Relaxed crystal structures

TiW2C2 (R-3m), relaxed in r2SCAN:
{"group": "R-3m", "cell": {"a": 3.013, "c": 21.848}, "sites": [["Ti", "3a", 0, 0, 0], ["W", "6c", 0, 0, 0.2195], ["C", "6c", 0, 0, 0.3924]]}

Hf7Ta14CuC14 (R-3), no spin, relaxed in r2SCAN:
{"group": "R-3", "cell": {"a": 8.489, "c": 22.993}, "sites": [["Hf", "3a", 0, 0, 0], ["Hf", "18f", 0.4295, 0.1452, -0.0009], ["Ta", "6c", 0, 0, 0.2199], ["Ta", "18f", 0.4293, 0.1436, 0.2201], ["Ta", "18f", 0.589, 0.8709, 0.2242], ["C", "6c", 0, 0, 0.3941], ["C", "18f", 0.4326, 0.1443, 0.3944], ["C", "18f", 0.5696, 0.8575, 0.394], ["Cu", "3b", 0, 0, 0.5]]}

HfTa2C2 (P-3m1), relaxed in r2SCAN:
{"group": "P-3m1", "cell": {"a": 3.181, "c": 7.632}, "sites": [["Hf", "1a", 0, 0, 0], ["Ta", "2d", "1/3", "2/3", 0.6666], ["C", "2d", "1/3", "2/3", 0.1843]]}

HfTa2C2 (Fddd), relaxed in r2SCAN:
{"group": "Fddd", "origin": 2, "cell": {"a": 9.137, "b": 6.261, "c": 18.826}, "sites": [["Hf", "16f", 0.125, 0.3762, 0.125], ["Ta", "32h", 0.1136, 0.3766, 0.4556], ["C", "16g", 0.125, 0.125, 0.0413], ["C", "16g", 0.125, 0.125, 0.374]]}
